Relaxed surfaces of Zr4ZnGa10Al (Pmm2)

Miller indices refer to the conventional cell with roughly a = 3.9 Å, b = 4.0 Å, c = 17.3 Å. A slab's termination, or an adsorbate's site, needn't be the most stable one. Unless it was free, the lattice is the bulk crystal's, which may come from another functional.

A (123) slab (7 Al, 70 Ga, 7 Zn and 28 Zr atoms), relaxed in r2SCAN+rVV10 with the first 42 atoms held:
112
Lattice="8.8061 0 0 1.7485 18.087 0 0 0 26.5877" pbc="T T F"
Zr 0.895 6.543 11.134
Zr 1.77 15.54 11.119
Ga 7.943 4.094 11.307
Ga 8.817 13.145 11.309
Ga 6.183 1.618 11.471
Ga 7.058 10.812 11.518
Ga 5.299 8.452 11.718
Zn 6.173 17.531 11.729
Al 3.539 6.08 11.915
Ga 4.414 15.361 11.987
Ga 1.78 3.836 12.15
Ga 2.655 12.887 12.153
Zr 8.827 1.438 12.339
Zr 9.702 10.396 12.313
Ga 7.943 8.194 12.561
Ga 8.817 17.273 12.572
Zr 6.183 6.027 12.821
Zr 7.058 15.024 12.806
Ga 4.424 3.577 12.994
Ga 5.299 12.628 12.996
Ga 2.665 1.102 13.159
Ga 3.539 10.296 13.205
Ga 1.78 7.936 13.405
Zn 2.655 17.015 13.416
Al 8.827 5.564 13.602
Ga 9.702 14.844 13.674
Ga 7.068 3.32 13.837
Ga 7.943 12.371 13.84
Zr 5.309 0.922 14.026
Zr 6.183 9.88 14
Ga 4.424 7.678 14.249
Ga 5.299 16.756 14.259
Zr 2.665 5.51 14.508
Zr 3.539 14.507 14.494
Ga 0.906 3.061 14.681
Ga 1.78 12.112 14.683
Ga 7.953 0.585 14.846
Ga 8.827 9.78 14.892
Ga 7.068 7.419 15.092
Zn 7.943 16.499 15.103
Al 5.309 5.048 15.289
Ga 6.183 14.328 15.361
Ga 9.617 9.689 7.463
Ga 8.65 0.689 7.561
Zr 7.819 7.606 7.824
Zr 8.726 16.629 7.871
Ga 6.259 5.297 7.996
Ga 7.166 14.334 8.023
Al 1.761 7.271 8.342
Ga 3.371 9.398 8.308
Zn 2.552 0.364 8.4
Ga 4.437 3.647 8.361
Ga 5.329 12.707 8.358
Ga 2.66 16.447 8.39
Ga 8.716 4.912 8.875
Ga 6.026 9.333 8.899
Ga 9.587 13.889 8.916
Ga 5.155 0.255 8.974
Zr 6.957 2.459 8.991
Zr 7.847 11.459 8.967
Ga 1.871 11.361 9.334
Ga 0.965 2.269 9.381
Zr 4.425 7.035 9.425
Zr 5.283 16.001 9.442
Ga 2.521 4.718 9.608
Ga 3.421 13.687 9.68
Ga 8.843 9 9.981
Zn 9.726 18.07 10.049
Al 7.055 6.766 10.296
Ga 7.918 15.977 10.345
Zr 3.55 1.981 10.597
Ga 5.404 4.417 10.62
Zr 4.427 10.95 10.593
Ga 6.273 13.43 10.629
Ga 2.655 8.718 10.841
Ga 3.517 17.788 10.89
Ga 4.411 11.871 15.432
Ga 3.51 2.849 15.473
Zr 1.804 0.381 15.709
Zr 2.67 9.351 15.688
Ga 0.885 7.175 15.931
Ga 1.781 16.259 15.932
Ga 6.068 2.511 16.221
Ga 6.939 11.534 16.163
Zr 8.811 13.965 16.243
Zr 7.921 4.954 16.275
Ga 5.307 9.078 16.487
Ga 6.194 18.04 16.476
Zn 4.319 15.908 16.945
Ga 3.447 6.827 16.973
Ga 8.958 2.185 17.147
Ga 9.827 11.185 17.174
Al 1.726 4.558 17.335
Zr 7.919 8.9 17.363
Ga 2.641 13.764 17.364
Zr 8.802 18.047 17.394
Zr 4.539 4.394 17.846
Ga 3.663 11.132 17.821
Zr 5.417 13.42 17.771
Ga 2.772 2.084 17.893
Ga 6.23 6.608 17.915
Ga 7.107 15.701 17.875
Ga 8.922 6.509 18.42
Ga 7.932 12.265 18.433
Zn 9.741 15.582 18.375
Ga 2.646 17.588 18.439
Al 7.089 3.192 18.505
Ga 1.761 8.626 18.512
Ga 5.173 1.648 18.814
Ga 6.082 10.659 18.81
Zr 4.475 8.466 18.932
Zr 5.347 17.519 18.945

A (112) slab (4 Al, 40 Ga, 4 Zn and 16 Zr atoms), relaxed in r2SCAN+rVV10 with the first 24 atoms held:
64
Lattice="5.5745 0 0 -0.0168 18.1713 0 0 0 25.639" pbc="T T F"
Ga 1.415 8.074 10.856
Ga 4.202 8.074 10.856
Ga 1.406 17.195 10.867
Zn 4.193 17.195 10.867
Al 2.812 5.543 11.504
Zr 0.025 5.747 11.57
Zr 0.017 14.786 11.555
Ga 2.804 14.864 11.58
Ga 1.423 3.138 12.193
Ga 4.21 3.138 12.193
Ga 1.415 12.232 12.196
Ga 4.202 12.231 12.195
Ga 2.821 0.503 12.808
Zr 0.034 0.581 12.833
Zr 0.025 9.581 12.806
Ga 2.812 9.739 12.856
Ga 1.423 7.219 13.508
Ga 4.21 7.219 13.509
Zn 1.415 16.34 13.52
Ga 4.202 16.34 13.52
Al 0.034 4.688 14.157
Zr 2.821 4.891 14.222
Zr 2.812 13.931 14.207
Ga 0.025 14.009 14.233
Zr 0.039 11.368 7.711
Ga 2.816 12.161 7.661
Ga 1.401 8.889 8.012
Ga 4.228 8.893 8.008
Zn 1.394 17.942 8.265
Ga 4.1 17.937 8.305
Al 0.026 6.513 8.623
Ga 0.001 15.773 8.65
Zr 2.813 6.631 8.967
Zr 2.783 15.547 8.958
Ga 0.001 1.58 9.592
Ga 4.183 4.046 9.615
Ga 1.434 4.061 9.607
Ga 1.378 13.055 9.628
Ga 4.276 13.074 9.596
Zr 2.786 1.462 10.18
Ga 0.02 10.444 10.206
Zr 2.807 10.434 10.182
Ga 1.392 11.415 14.702
Ga 4.227 11.423 14.705
Ga 1.47 2.324 14.819
Ga 4.191 2.317 14.822
Ga 0.036 17.811 15.437
Zr 2.822 17.877 15.416
Zr 2.829 8.66 15.485
Ga 0.044 8.563 15.916
Ga 1.481 15.447 16.369
Zn 4.194 15.443 16.362
Ga 1.447 6.302 16.466
Ga 4.21 6.299 16.465
Zr 0.044 3.932 16.83
Zr 0.07 13.037 16.789
Al 2.833 3.842 17.083
Ga 4.236 10.582 17.147
Ga 2.873 13.081 17.12
Ga 1.476 10.604 17.157
Ga 1.39 1.441 17.342
Ga 4.297 1.454 17.349
Zr 0.064 17.162 18.051
Ga 2.854 17.494 18.36

A (001) slab (1 Al, 10 Ga, 1 Zn and 4 Zr atoms), relaxed in r2SCAN+rVV10 with the first 7 atoms held:
16
Lattice="3.9359 0 0 0 3.9477 0 0 0 30.0611" pbc="T T F"
Zr 0 0 11.668
Ga 1.968 0 13.905
Ga 0 1.974 13.905
Al 0 0 15.983
Zr 1.968 1.974 16.197
Ga 1.968 0 18.193
Ga 0 1.974 18.193
Ga 1.968 1.974 7.446
Zr 0 0 7.608
Ga 1.968 0 9.573
Zn 0 1.974 9.585
Ga 1.968 1.974 11.602
Zr 1.968 1.974 20.207
Ga 0 0 20.407
Ga 1.968 0 22.522
Ga 0 1.974 22.521

A (111) slab (4 Al, 40 Ga, 4 Zn and 16 Zr atoms), relaxed in r2SCAN+rVV10 with the first 24 atoms held:
64
Lattice="5.5745 0 0 2.7789 17.5183 0 0 0 25.6835" pbc="T T F"
Ga 1.406 5.694 10.94
Ga 4.193 5.694 10.94
Zr 2.796 16.667 11.296
Ga 5.583 16.749 11.309
Ga 4.193 9.927 11.622
Ga 6.981 9.927 11.622
Ga 2.804 3.183 11.946
Zr 5.591 3.264 11.959
Ga 4.193 14.24 12.317
Ga 6.981 14.239 12.317
Al 5.591 7.523 12.646
Zr 2.804 7.735 12.68
Zn 1.415 0.983 13.004
Ga 4.202 0.983 13.003
Zr 2.804 11.713 13.321
Ga 5.591 11.876 13.347
Ga 1.415 5.25 13.691
Ga 4.202 5.251 13.691
Zr 5.591 16.224 14.048
Ga 2.804 16.305 14.061
Ga 4.202 9.484 14.374
Ga 6.989 9.484 14.374
Ga 5.6 2.739 14.698
Zr 2.812 2.82 14.711
Zn 1.409 1.719 7.539
Ga 4.079 1.717 7.578
Ga 5.6 12.758 7.698
Zr 2.814 12.823 7.98
Ga 2.776 17.144 8.238
Ga 1.378 6.096 8.421
Ga 4.208 6.085 8.425
Ga 5.559 3.632 8.608
Ga 4.186 10.452 8.612
Ga 6.998 10.456 8.61
Zr 5.554 16.991 8.627
Zr 2.769 3.702 9.197
Al 2.799 8.237 9.488
Ga 6.973 14.617 9.63
Ga 4.204 14.612 9.667
Zr 5.587 8.254 9.832
Ga 1.362 1.42 10.224
Zn 4.202 1.424 10.225
Ga 2.8 12.172 10.595
Zr 5.587 12.167 10.667
Ga 4.166 13.821 14.914
Ga 7.009 13.834 14.916
Al 2.807 7.18 15.417
Zr 5.595 7.291 15.376
Zn 4.204 0.537 15.942
Ga 1.474 0.548 15.982
Zr 5.606 11.199 16.107
Ga 1.356 4.905 16.364
Ga 4.271 4.913 16.365
Ga 2.822 11.173 16.531
Zr 2.846 15.739 16.742
Ga 5.65 15.868 17.059
Zr 5.617 2.573 17.376
Ga 1.445 8.985 17.389
Ga 4.182 8.989 17.394
Ga 7.012 13.356 17.446
Ga 4.264 13.386 17.453
Ga 2.827 3.215 17.717
Zr 2.81 6.62 18.125
Al 5.596 6.828 18.338

A (112) slab (4 Al, 40 Ga, 4 Zn and 16 Zr atoms), relaxed in r2SCAN+rVV10 with the first 24 atoms held:
64
Lattice="5.5745 0 0 -0.0168 18.1713 0 0 0 24.9983" pbc="T T F"
Ga 0.025 1.358 10.768
Zr 2.812 1.436 10.793
Zr 2.804 10.437 10.766
Ga 0.017 10.594 10.816
Ga 1.415 8.074 11.468
Ga 4.202 8.074 11.468
Ga 1.406 17.195 11.48
Zn 4.193 17.195 11.48
Al 2.812 5.543 12.117
Zr 0.025 5.747 12.182
Zr 0.017 14.786 12.167
Ga 2.804 14.864 12.193
Ga 1.423 3.138 12.806
Ga 4.21 3.138 12.806
Ga 1.415 12.232 12.808
Ga 4.202 12.231 12.808
Ga 2.821 0.503 13.421
Zr 0.034 0.581 13.446
Zr 0.025 9.581 13.418
Ga 2.812 9.739 13.469
Ga 1.423 7.219 14.121
Ga 4.21 7.219 14.121
Zn 1.415 16.34 14.133
Ga 4.202 16.34 14.132
Ga 1.393 4.797 7.815
Ga 4.145 4.775 7.805
Ga 2.753 2.316 7.893
Ga 2.797 11.38 7.873
Ga 1.407 13.869 7.857
Ga 4.193 13.859 7.859
Zr 0.012 11.42 8.224
Zr 5.554 2.389 8.259
Ga 1.403 9.006 8.51
Ga 4.19 9.005 8.506
Zn 1.41 18.115 8.623
Ga 4.162 18.111 8.563
Al 0.006 6.742 9.149
Ga 0.02 15.909 9.118
Zr 2.794 6.693 9.477
Zr 2.809 15.711 9.524
Ga 1.398 3.955 10.282
Ga 4.211 3.968 10.285
Ga 1.447 13.001 10.299
Ga 4.166 13.002 10.304
Al 0.029 4.719 14.766
Zr 2.816 4.909 14.771
Zr 2.849 13.936 14.772
Ga 0.071 14.076 14.841
Ga 1.415 2.294 15.497
Ga 4.217 2.298 15.491
Ga 1.416 11.284 15.483
Ga 4.263 11.279 15.498
Zr 2.818 8.657 16.014
Zr 2.801 17.889 16.033
Ga 0.005 17.743 16.313
Ga 0.031 8.728 16.418
Zn 4.252 15.521 16.94
Ga 1.421 6.335 16.999
Ga 4.217 6.336 16.994
Ga 1.433 15.517 16.989
Zr 0.1 13.031 17.313
Zr 0.03 3.942 17.387
Al 2.818 3.696 17.454
Ga 2.892 13.254 17.627

A (011) slab (3 Al, 30 Ga, 3 Zn and 12 Zr atoms), relaxed in r2SCAN+rVV10 with the first 20 atoms held:
48
Lattice="3.9359 0 0 0 17.74 0 0 0 26.1004" pbc="T T F"
Ga 1.968 8.158 10.895
Zn 0 16.992 10.903
Ga 1.968 15.039 11.349
Ga 0 6.015 11.384
Ga 1.968 3.901 11.866
Ga 0 12.778 11.865
Zr 0 1.722 12.364
Zr 1.968 10.544 12.375
Ga 0 8.598 12.819
Ga 1.968 17.432 12.827
Zr 1.968 6.616 13.271
Zr 0 15.398 13.291
Ga 0 4.339 13.791
Ga 1.968 13.217 13.789
Ga 1.968 2.08 14.307
Al 0 11.192 14.251
Ga 1.968 9.037 14.743
Zn 0 0.131 14.752
Ga 0 6.894 15.233
Ga 1.968 15.917 15.197
Ga 0 4.323 7.729
Ga 1.968 13.184 7.738
Ga 0 11.657 7.934
Ga 1.968 2.812 7.977
Zr 1.968 9.706 8.529
Zr 0 0.872 8.562
Ga 0 7.719 8.866
Ga 1.968 16.577 8.858
Zr 1.968 5.686 9.403
Zr 0 14.512 9.412
Ga 0 3.442 10.12
Ga 1.968 12.289 10.128
Al 0 10.195 10.422
Ga 1.968 1.148 10.467
Ga 1.968 4.799 15.552
Ga 0 13.646 15.622
Zr 0 2.646 16.192
Zr 1.968 11.472 16.233
Ga 0 9.45 16.719
Ga 1.968 0.549 16.764
Zr 1.968 7.442 17.15
Zr 0 16.237 17.134
Ga 1.968 14.224 17.61
Ga 0 5.407 17.694
Ga 1.968 3.824 17.965
Al 0 12.607 18.042
Zn 0 1.036 18.475
Ga 1.968 9.853 18.591

A (101) slab (3 Al, 30 Ga, 3 Zn and 12 Zr atoms), relaxed in r2SCAN+rVV10 with the first 20 atoms held:
48
Lattice="3.9477 0 0 0 17.7373 0 0 0 26.0685" pbc="T T F"
Ga 0 0.755 10.893
Ga 1.974 9.588 10.885
Ga 1.974 2.709 11.338
Ga 0 11.732 11.373
Ga 0 4.971 11.852
Ga 1.974 13.848 11.854
Zr 0 16.026 12.35
Zr 1.974 7.205 12.361
Zn 1.974 0.319 12.812
Ga 0 9.152 12.804
Zr 0 2.353 13.275
Zr 1.974 11.134 13.255
Ga 1.974 4.534 13.771
Ga 0 13.41 13.773
Al 0 6.56 14.232
Ga 1.974 15.67 14.287
Ga 1.974 8.715 14.723
Ga 0 17.619 14.731
Ga 1.974 1.836 15.175
Ga 0 10.858 15.21
Ga 0 13.427 7.718
Ga 1.974 4.536 7.757
Ga 0 6.083 7.914
Ga 1.974 14.918 7.925
Zr 1.974 8.039 8.518
Zr 0 16.812 8.576
Zn 1.974 1.14 8.915
Ga 0 10.023 8.854
Zr 0 3.257 9.426
Zr 1.974 12.052 9.387
Ga 1.974 5.483 10.122
Ga 0 14.29 10.111
Al 0 7.546 10.409
Ga 1.974 16.542 10.461
Ga 1.974 12.906 15.535
Ga 0 4.124 15.598
Zr 1.974 6.298 16.192
Zr 0 15.059 16.173
Ga 0 8.287 16.714
Zn 1.974 17.224 16.654
Zr 0 1.612 17.121
Zr 1.974 10.273 17.128
Ga 1.974 3.595 17.594
Ga 0 12.312 17.686
Ga 1.974 13.897 17.923
Al 0 5.201 18.015
Ga 0 16.852 18.306
Ga 1.974 7.878 18.603

A (123) slab (7 Al, 70 Ga, 7 Zn and 28 Zr atoms), relaxed in r2SCAN+rVV10 with the first 42 atoms held:
112
Lattice="8.8061 0 0 1.7485 18.087 0 0 0 26.8208" pbc="T T F"
Ga 7.943 4.094 11.307
Ga 8.817 13.145 11.309
Ga 6.183 1.618 11.471
Ga 7.058 10.812 11.518
Ga 5.299 8.452 11.718
Zn 6.173 17.531 11.729
Al 3.539 6.08 11.915
Ga 4.414 15.361 11.987
Ga 1.78 3.836 12.15
Ga 2.655 12.887 12.153
Zr 8.827 1.438 12.339
Zr 9.702 10.396 12.313
Ga 7.943 8.194 12.561
Ga 8.817 17.273 12.572
Zr 6.183 6.027 12.821
Zr 7.058 15.024 12.806
Ga 4.424 3.577 12.994
Ga 5.299 12.628 12.996
Ga 2.665 1.102 13.159
Ga 3.539 10.296 13.205
Ga 1.78 7.936 13.405
Zn 2.655 17.015 13.416
Al 8.827 5.564 13.602
Ga 9.702 14.844 13.674
Ga 7.068 3.32 13.837
Ga 7.943 12.371 13.84
Zr 5.309 0.922 14.026
Zr 6.183 9.88 14
Ga 4.424 7.678 14.249
Ga 5.299 16.756 14.259
Zr 2.665 5.51 14.508
Zr 3.539 14.507 14.494
Ga 0.906 3.061 14.681
Ga 1.78 12.112 14.683
Ga 7.953 0.585 14.846
Ga 8.827 9.78 14.892
Ga 7.068 7.419 15.092
Zn 7.943 16.499 15.103
Al 5.309 5.048 15.289
Ga 6.183 14.328 15.361
Ga 3.55 2.803 15.525
Ga 4.424 11.855 15.527
Ga 9.631 9.694 7.463
Zr 7.823 7.618 7.825
Zr 8.747 16.498 7.875
Ga 6.269 5.304 8.002
Ga 7.159 14.285 8.031
Al 1.764 7.272 8.339
Ga 3.369 9.411 8.308
Ga 4.443 3.648 8.36
Ga 5.316 12.67 8.356
Ga 2.651 16.417 8.386
Zn 2.598 0.352 8.453
Ga 5.254 0.245 8.949
Ga 8.72 4.908 8.884
Ga 6.026 9.34 8.903
Ga 9.585 13.88 8.925
Zr 6.956 2.525 9.047
Zr 7.858 11.456 8.972
Zr 4.43 7.047 9.425
Ga 1.866 11.367 9.363
Zr 5.309 15.997 9.44
Ga 0.914 2.205 9.481
Ga 2.559 4.743 9.629
Ga 3.426 13.726 9.666
Zn 8.045 0.028 9.877
Ga 8.846 8.997 9.981
Al 7.056 6.768 10.297
Ga 7.924 15.999 10.351
Zr 3.556 1.975 10.582
Ga 5.404 4.422 10.629
Zr 4.425 10.955 10.598
Ga 6.265 13.429 10.624
Ga 2.655 8.72 10.843
Ga 3.523 17.774 10.9
Zr 0.893 6.544 11.138
Zr 1.766 15.56 11.116
Zr 1.802 0.391 15.718
Zr 2.672 9.351 15.683
Ga 0.89 7.179 15.93
Ga 1.79 16.241 15.942
Ga 6.096 2.513 16.219
Ga 6.962 11.543 16.176
Zr 8.822 13.962 16.235
Zr 7.924 4.961 16.275
Ga 5.309 9.081 16.495
Ga 6.201 18.062 16.488
Zn 4.386 15.952 16.79
Ga 3.459 6.826 16.972
Ga 8.962 2.218 17.137
Ga 9.87 11.207 17.201
Al 1.731 4.563 17.349
Zr 7.929 8.91 17.367
Ga 2.602 13.695 17.45
Zr 8.835 18.034 17.393
Zr 5.421 13.479 17.841
Ga 7.209 15.691 17.843
Ga 2.757 2.062 17.931
Zr 4.549 4.388 17.856
Ga 6.241 6.604 17.917
Ga 3.663 11.093 17.888
Ga 8.937 6.522 18.416
Ga 7.945 12.263 18.446
Zn 9.805 15.572 18.438
Al 7.084 3.173 18.512
Ga 1.776 8.641 18.512
Ga 2.644 17.568 18.46
Ga 5.18 1.602 18.803
Ga 6.103 10.657 18.825
Zr 4.492 8.462 18.942
Zr 5.379 17.388 18.96
Ga 3.728 15.236 19.288

A (015) slab (4 Al, 40 Ga, 4 Zn and 16 Zr atoms), relaxed in r2SCAN+rVV10 with the first 25 atoms held:
64
Lattice="3.9359 0 0 0 26.2437 0 0 0 25.2879" pbc="T T F"
Zr 1.968 1.668 10.849
Zr 0 14.822 10.812
Ga 1.968 25.111 11.05
Zn 0 11.965 11.078
Zr 0 9.106 11.346
Zr 1.968 22.287 11.278
Ga 0 6.147 11.727
Ga 1.968 19.264 11.733
Al 0 3.293 11.989
Ga 1.968 16.252 12.175
Ga 0 0.352 12.351
Ga 1.968 13.45 12.378
Ga 1.968 10.645 12.585
Ga 0 23.663 12.703
Ga 1.968 7.632 13.028
Ga 0 20.748 13.035
Zr 0 17.791 13.414
Zr 1.968 4.637 13.451
Ga 1.968 1.837 13.651
Zn 0 14.934 13.68
Zr 0 12.075 13.947
Zr 1.968 25.256 13.88
Ga 0 9.116 14.329
Ga 1.968 22.233 14.335
Al 0 6.263 14.591
Ga 0 14.556 7.72
Ga 1.968 1.467 7.895
Ga 0 17.169 7.905
Ga 1.968 22.029 8.149
Zr 0 11.865 8.304
Zr 1.968 24.872 8.282
Zn 0 8.968 8.407
Zr 1.968 19.235 8.759
Zr 0 6.078 8.922
Ga 0 3.167 9.051
Al 0 0.282 9.358
Ga 1.968 13.402 9.39
Ga 1.968 16.328 9.351
Ga 1.968 10.472 9.648
Ga 0 23.538 9.601
Ga 1.968 7.75 9.755
Ga 0 20.841 9.795
Ga 1.968 4.63 10.434
Ga 0 17.938 10.554
Ga 1.968 19.321 14.725
Ga 1.968 16.479 15.022
Ga 0 3.457 15.129
Ga 1.968 13.566 15.357
Ga 0 0.312 15.468
Ga 1.968 10.663 15.456
Ga 0 23.829 15.5
Zr 1.968 7.727 16.074
Zr 0 20.878 16.058
Zr 1.968 1.975 16.364
Ga 1.968 4.776 16.582
Zr 0 15.107 16.554
Zn 0 17.998 16.596
Al 0 9.844 16.957
Ga 0 12.395 17.045
Ga 1.968 22.955 16.975
Ga 1.968 25.514 17.08
Ga 0 6.23 17.31
Ga 1.968 19.409 17.43
Ga 1.968 16.722 17.721

A (213) slab (7 Al, 70 Ga, 7 Zn and 28 Zr atoms), relaxed in r2SCAN+rVV10 with the first 42 atoms held:
112
Lattice="8.8221 0 0 -1.7771 18.0842 0 0 0 26.5569" pbc="T T F"
Ga 6.156 14.914 11.22
Ga 7.045 5.721 11.266
Ga 5.278 8.08 11.466
Ga 4.39 17.088 11.477
Ga 4.4 1.173 11.735
Al 3.512 10.452 11.663
Ga 2.634 3.646 11.9
Ga 1.745 12.696 11.898
Zr 0.867 6.136 12.06
Zr -0.021 15.093 12.086
Ga 7.923 8.338 12.308
Zn 7.034 17.344 12.319
Zr 7.045 1.509 12.553
Zr 6.156 10.504 12.567
Ga 5.278 3.903 12.743
Ga 4.39 12.953 12.74
Ga 2.623 15.428 12.905
Ga 3.512 6.235 12.951
Ga 1.745 8.595 13.151
Ga 0.857 17.602 13.161
Al -0.021 10.966 13.347
Ga 0.867 1.687 13.419
Ga 7.923 4.161 13.585
Ga 7.034 13.211 13.582
Zr 6.156 6.651 13.745
Zr 5.268 15.607 13.771
Ga 4.39 8.852 13.993
Zn 3.501 17.859 14.004
Zr 3.512 2.024 14.238
Zr 2.623 11.019 14.252
Ga 1.745 4.417 14.427
Ga 0.857 13.467 14.425
Ga -0.021 6.75 14.635
Ga -0.91 15.943 14.589
Ga 7.923 0.032 14.846
Ga 7.034 9.11 14.835
Al 5.268 11.481 15.031
Ga 6.156 2.202 15.104
Ga 4.39 4.676 15.269
Ga 3.501 13.725 15.267
Zr 2.623 7.166 15.429
Zr 1.735 16.122 15.455
Zr 7.829 9.062 7.567
Zr -0.002 0.039 7.663
Ga 7.211 2.253 7.766
Ga 6.254 11.266 7.753
Ga 2.7 0.097 8.137
Ga 5.323 3.808 8.121
Ga 3.408 7.141 8.14
Al 1.753 9.312 8.075
Ga 4.444 12.943 8.124
Ga 2.705 16.195 8.261
Ga 0.766 2.705 8.731
Ga 6.126 7.24 8.69
Ga -0.112 11.663 8.679
Zr 7.824 5.015 8.79
Zr 6.98 13.996 8.825
Zn 5.301 16.305 8.824
Zr 5.339 0.565 9.196
Ga 1.812 5.219 9.2
Zr 4.425 9.505 9.174
Ga 0.932 14.291 9.256
Ga 3.417 2.8 9.416
Ga 2.548 11.774 9.36
Ga 0.076 7.506 9.573
Ga -0.786 16.499 9.644
Ga 7.943 0.576 10.119
Al 7.047 9.755 10.055
Zr 4.421 5.583 10.319
Ga 6.301 3.101 10.392
Ga 5.395 12.101 10.38
Zr 3.533 14.531 10.363
Ga 2.657 7.834 10.629
Zn 1.76 16.852 10.656
Zr 1.757 0.983 10.863
Zr 0.871 9.969 10.875
Ga 0.03 3.444 11.15
Ga -0.88 12.433 11.107
Zn 1.747 0.286 15.692
Ga 0.859 9.375 15.719
Ga 6.92 5.006 15.922
Zr -0.047 2.58 15.962
Zr -0.931 11.568 15.989
Ga 6.057 14.001 15.978
Ga 5.275 7.45 16.248
Ga 4.384 16.492 16.23
Ga 4.357 0.565 16.527
Ga 3.473 9.666 16.562
Ga 1 5.292 16.948
Ga 0.095 14.287 16.9
Zr 7.91 7.646 17.118
Al 1.659 11.99 17.136
Zr 7.015 16.548 17.132
Ga 2.522 2.851 17.191
Zn 7.083 0.805 17.456
Zr 5.339 3.065 17.565
Ga 3.612 5.469 17.643
Ga 6.314 9.974 17.729
Zr 4.469 12.062 17.651
Ga 2.714 14.472 17.682
Ga 0.835 0.914 18.125
Ga 7.859 4.261 18.181
Ga 1.709 7.922 18.246
Ga 0.133 10.053 18.24
Ga 0.83 17.003 18.216
Al 7.036 13.286 18.262
Ga 6.053 5.923 18.562
Ga 5.13 14.875 18.569
Zr 4.458 8.211 18.686
Zr 3.538 17.167 18.683
Zn 3.651 1.286 19.045
Ga 2.662 10.335 19.076

A (014) slab (4 Al, 40 Ga, 4 Zn and 16 Zr atoms), relaxed in r2SCAN+rVV10 with the first 32 atoms held:
64
Lattice="3.9359 0 0 0 23.4195 0 0 0 25.3694" pbc="T T F"
Ga 1.968 6.272 10.421
Zr 1.968 17.988 10.415
Ga 1.968 3.228 10.527
Ga 1.968 9.083 10.527
Ga 1.968 14.933 10.532
Ga 1.968 20.82 10.502
Zr 1.968 0.205 10.614
Ga 1.968 11.89 10.637
Al 0 1.694 11.927
Zr 0 7.542 11.934
Ga 0 4.56 11.984
Zn 0 10.413 11.985
Zr 0 13.282 12.039
Ga 0 16.263 11.99
Ga 0 19.196 11.985
Ga 0 22.15 11.96
Ga 1.968 8.934 13.336
Zr 1.968 20.649 13.331
Ga 1.968 0.062 13.418
Ga 1.968 5.89 13.442
Ga 1.968 11.745 13.442
Ga 1.968 17.594 13.447
Zr 1.968 2.867 13.529
Ga 1.968 14.552 13.552
Al 0 4.356 14.843
Zr 0 10.204 14.849
Ga 0 1.393 14.875
Ga 0 7.221 14.899
Zn 0 13.075 14.901
Ga 0 18.925 14.905
Ga 0 21.858 14.9
Zr 0 15.944 14.954
Ga 1.968 18.091 7.304
Ga 1.968 0.267 7.467
Ga 1.968 6.381 7.72
Zr 1.968 15.319 7.675
Ga 1.968 2.832 7.802
Ga 1.968 9.067 7.82
Zr 1.968 20.896 7.75
Ga 1.968 12.446 7.931
Zn 0 7.717 8.743
Ga 0 16.756 8.824
Ga 0 19.434 8.917
Zr 0 4.816 8.993
Al 0 22.414 8.961
Ga 0 13.757 9.075
Ga 0 1.777 9.152
Zr 0 10.611 9.16
Ga 1.968 8.621 16.202
Zr 1.968 23.318 16.205
Ga 1.968 20.238 16.319
Ga 1.968 11.49 16.409
Zr 1.968 5.606 16.498
Ga 1.968 14.41 16.466
Ga 1.968 2.747 16.583
Ga 1.968 17.124 16.675
Al 0 7.639 17.586
Ga 0 1.345 17.674
Ga 0 4.037 17.729
Zr 0 12.897 17.676
Zr 0 18.664 17.721
Ga 0 21.479 17.701
Zn 0 15.755 17.891
Ga 0 10.179 17.984

A (122) slab (6 Al, 60 Ga, 6 Zn and 24 Zr atoms), relaxed in r2SCAN+rVV10 with the first 36 atoms held:
96
Lattice="8.8061 0 0 -1.7697 17.6515 0 0 0 25.4053" pbc="T T F"
Zr 7.058 3.061 10.942
Zr 4.414 7.675 10.983
Ga 1.77 11.961 10.958
Ga -0.874 16.533 10.99
Ga 5.299 0.841 11.39
Ga 2.655 5.253 11.39
Ga 0.011 9.631 11.382
Ga 6.173 14.087 11.391
Ga 0.895 2.804 11.79
Al 7.058 7.289 11.805
Zr 4.414 11.623 11.789
Zr 1.77 16.276 11.838
Ga 2.655 9.454 12.247
Zn 7.943 0.665 12.254
Ga 5.299 5.077 12.254
Ga 0.011 13.91 12.256
Zr 3.539 2.708 12.671
Zr 0.895 7.322 12.712
Ga 7.058 11.608 12.686
Ga 4.414 16.181 12.719
Ga 1.78 0.488 13.119
Ga 7.943 4.9 13.118
Ga 5.299 9.278 13.111
Ga 2.655 13.734 13.12
Ga 6.183 2.452 13.519
Al 3.539 6.936 13.534
Zr 0.895 11.27 13.518
Zr 7.058 15.923 13.567
Zn 4.424 0.312 13.983
Ga 1.78 4.724 13.983
Ga -0.864 9.102 13.976
Ga 5.299 13.557 13.984
Zr 0.021 2.356 14.4
Zr 6.183 6.969 14.441
Ga 3.539 11.256 14.415
Ga 0.895 15.828 14.448
Zr 2.517 8.271 7.588
Ga 0.162 13.82 7.571
Ga 3.352 1.481 7.968
Ga 0.95 6.07 7.989
Ga 6.928 10.239 7.997
Al 5.275 8.059 8.145
Ga 4.216 14.723 8.282
Zr 2.526 12.484 8.408
Ga 7.932 4.424 8.497
Ga 0.832 10.232 8.517
Zr -0.034 16.892 8.464
Zn 6.092 1.365 8.859
Ga 3.432 5.803 8.907
Ga 5.331 12.215 8.878
Ga 6.935 14.634 8.872
Ga 2.729 16.955 8.966
Zr 1.701 3.397 9.228
Zr 7.96 7.984 9.229
Ga -0.07 1.192 9.43
Ga 3.582 10.02 9.441
Ga 6.07 5.725 9.63
Ga 4.483 3.257 9.668
Ga 1.028 14.493 9.841
Zr -0.883 12.003 10.034
Al 1.771 7.798 10.131
Zr 5.303 16.641 10.108
Zn 2.654 1.02 10.52
Ga 6.181 9.789 10.534
Ga 0.099 5.497 10.662
Ga 3.531 14.211 10.723
Ga 4.346 4.516 14.74
Ga -0.818 13.394 14.655
Ga 7.084 0.152 14.838
Ga 1.788 8.918 14.893
Ga 2.675 2.006 15.213
Zr 6.164 10.904 15.247
Zr 3.544 15.558 15.337
Ga 1.66 13.096 15.503
Al -0.053 6.597 15.626
Ga 7.161 4.298 15.687
Zn -0.927 17.562 15.893
Zr 5.295 2.075 16.119
Ga 4.541 8.719 16.088
Zr 2.713 6.626 16.207
Ga 1.005 4.209 16.463
Ga 7.215 8.58 16.542
Ga -0.096 10.759 16.521
Ga 4.548 12.961 16.514
Ga 6.169 15.505 16.462
Ga 1.822 17.418 16.81
Al 5.334 5.572 16.919
Zr 2.68 10.668 16.908
Zr 0.16 15.089 16.948
Ga 7.187 12.904 17.049
Ga 7.964 1.761 17.198
Ga 3.465 3.947 17.335
Zn 4.476 17.383 17.338
Ga 0.943 8.468 17.444
Zr 1.875 1.737 17.73
Ga 2.525 13.782 17.766
